Relaxed point defects in Cr3Si4 (I4/mmm)

Each is one defect in a periodic cell, named by the atoms that it adds and removes. Nearby atoms may have rearranged, and its site needn't be the most stable one. Unless it was free, the lattice is the bulk crystal's, which may come from another functional.

One Cr vacancy (Cr29Si40, net moment 2 μB), relaxed in r2SCAN:
69
Lattice="-3.0233 -9.0699 0 -9.0699 3.0233 0 -4.535 -1.5117 -8.8738" pbc="T T T"
Cr -10.58 -7.558 -8.871
Cr -13.607 -4.533 -8.873
Cr -10.577 -4.53 -8.872
Cr -7.563 -4.529 -8.87
Cr -13.605 -1.513 -8.871
Cr -10.578 -1.515 -8.87
Cr -7.564 -1.516 -8.871
Cr -4.533 -1.514 -8.87
Si -9.062 -9.077 -7.652
Si -12.094 -6.048 -7.66
Si -9.068 -6.049 -7.656
Si -6.048 -6.048 -7.658
Si -12.1 -3.022 -7.656
Si -12.099 0.009 -7.653
Si -9.068 0.004 -7.654
Si -15.123 -6.053 -7.648
Si -9.07 -3.019 -7.64
Si -6.036 -3.017 -7.648
Si -13.608 -7.558 -6.3
Si -10.577 -7.558 -6.31
Si -7.559 -7.561 -6.3
Si -13.604 -4.537 -6.31
Si -10.583 -4.536 -6.309
Si -7.556 -4.533 -6.307
Si -4.534 -4.531 -6.3
Si -10.587 -1.509 -6.308
Si -7.551 -1.51 -6.297
Si -4.536 -1.511 -6.257
Cr -9.07 -6.032 -5.151
Cr -6.046 -6.048 -5.156
Cr -12.093 -3.036 -5.152
Cr -9.083 -3.023 -5.152
Cr -9.07 0 -5.156
Cr -6.026 -9.05 -5.144
Cr -12.081 -6.047 -5.15
Cr -6.067 -3.044 -5.144
Cr -12.074 -0.019 -5.143
Cr -6.066 0.022 -5.143
Cr -10.578 -7.553 -3.718
Cr -4.531 -7.563 -3.718
Cr -7.559 -7.527 -3.723
Cr -4.535 -4.565 -3.723
Cr -10.583 -4.535 -3.716
Cr -7.562 -4.53 -3.718
Cr -10.587 -1.515 -3.719
Cr -7.59 -1.51 -3.722
Cr -10.551 1.513 -3.722
Si -12.086 -6.051 -2.552
Si -9.066 -6.039 -2.553
Si -6.046 -6.046 -2.557
Si -12.098 -3.031 -2.553
Si -9.077 -3.019 -2.554
Si -5.966 -2.94 -2.633
Si -3.105 -2.941 -2.633
Si -5.966 -0.08 -2.632
Si -3.101 -0.079 -2.63
Si -9.07 0.002 -2.555
Si -7.558 -7.563 -1.232
Si -4.56 -7.583 -1.231
Si -10.581 -4.534 -1.213
Si -7.532 -4.509 -1.235
Si -4.534 -4.528 -1.233
Si -10.608 -1.486 -1.234
Si -7.554 -1.511 -1.233
Si -4.535 -1.51 -1.171
Si -1.518 -1.512 -1.228
Si -7.531 1.486 -1.231
Cr -9.065 -6.044 0.001
Cr -3.026 -6.046 0.001

One Si vacancy (Cr30Si39), relaxed in r2SCAN:
69
Lattice="-3.0233 -9.0699 0 -9.0699 3.0233 0 -4.535 -1.5117 -8.8738" pbc="T T T"
Cr -10.627 -4.577 -8.84
Cr -7.519 -4.581 -8.842
Cr -10.622 -1.47 -8.841
Cr -7.515 -1.471 -8.841
Si -9.071 -3.025 -7.828
Si -9.081 -9.069 -7.658
Si -15.11 -6.041 -7.663
Si -12.089 -6.041 -7.655
Si -9.072 -6.042 -7.654
Si -6.052 -6.043 -7.656
Si -12.089 -3.024 -7.654
Si -6.058 -3.031 -7.657
Si -12.082 -0.011 -7.658
Si -9.07 -0.004 -7.655
Si -4.534 -1.514 -6.351
Si -13.597 -7.558 -6.313
Si -10.585 -7.554 -6.306
Si -7.56 -7.553 -6.313
Si -13.603 -4.531 -6.309
Si -10.566 -4.519 -6.328
Si -7.579 -4.522 -6.331
Si -4.536 -4.542 -6.311
Si -10.563 -1.532 -6.33
Si -7.581 -1.528 -6.334
Cr -6.041 -9.067 -5.148
Cr -12.092 -6.051 -5.14
Cr -9.065 -6.044 -5.139
Cr -6.048 -6.048 -5.141
Cr -12.098 -3.027 -5.139
Cr -9.073 -3.02 -5.144
Cr -6.054 -3.028 -5.144
Cr -12.089 -0.007 -5.145
Cr -9.071 -0.001 -5.14
Cr -6.05 0.005 -5.145
Cr -4.534 -1.514 -3.882
Cr -10.565 -7.577 -3.721
Cr -7.556 -7.573 -3.73
Cr -4.554 -7.576 -3.721
Cr -10.583 -4.536 -3.728
Cr -7.541 -4.52 -3.727
Cr -4.54 -4.523 -3.73
Cr -10.599 -1.494 -3.728
Cr -7.545 -1.508 -3.736
Cr -10.594 1.508 -3.729
Si -12.106 -6.062 -2.562
Si -9.056 -6.061 -2.562
Si -6.048 -6.047 -2.555
Si -12.108 -3.011 -2.563
Si -9.057 -3.01 -2.566
Si -9.07 -0.002 -2.556
Si -5.936 -2.91 -2.503
Si -3.138 -2.913 -2.502
Si -5.932 -0.114 -2.502
Si -3.135 -0.115 -2.501
Si -7.555 -7.603 -1.207
Si -4.547 -7.568 -1.232
Si -10.582 -4.535 -1.235
Si -7.548 -4.525 -1.233
Si -4.54 -4.492 -1.208
Si -10.591 -1.502 -1.233
Si -7.515 -1.509 -1.208
Si -1.556 -1.517 -1.207
Si -7.549 1.5 -1.232
Cr -3.027 -6.057 -0.006
Cr -9.066 -6.037 -0.006
Cr -6.048 -6.046 -0.004
Cr -9.079 -3.019 -0.007
Cr -9.07 -0.002 -0.004
Cr -9.06 3.019 0.001
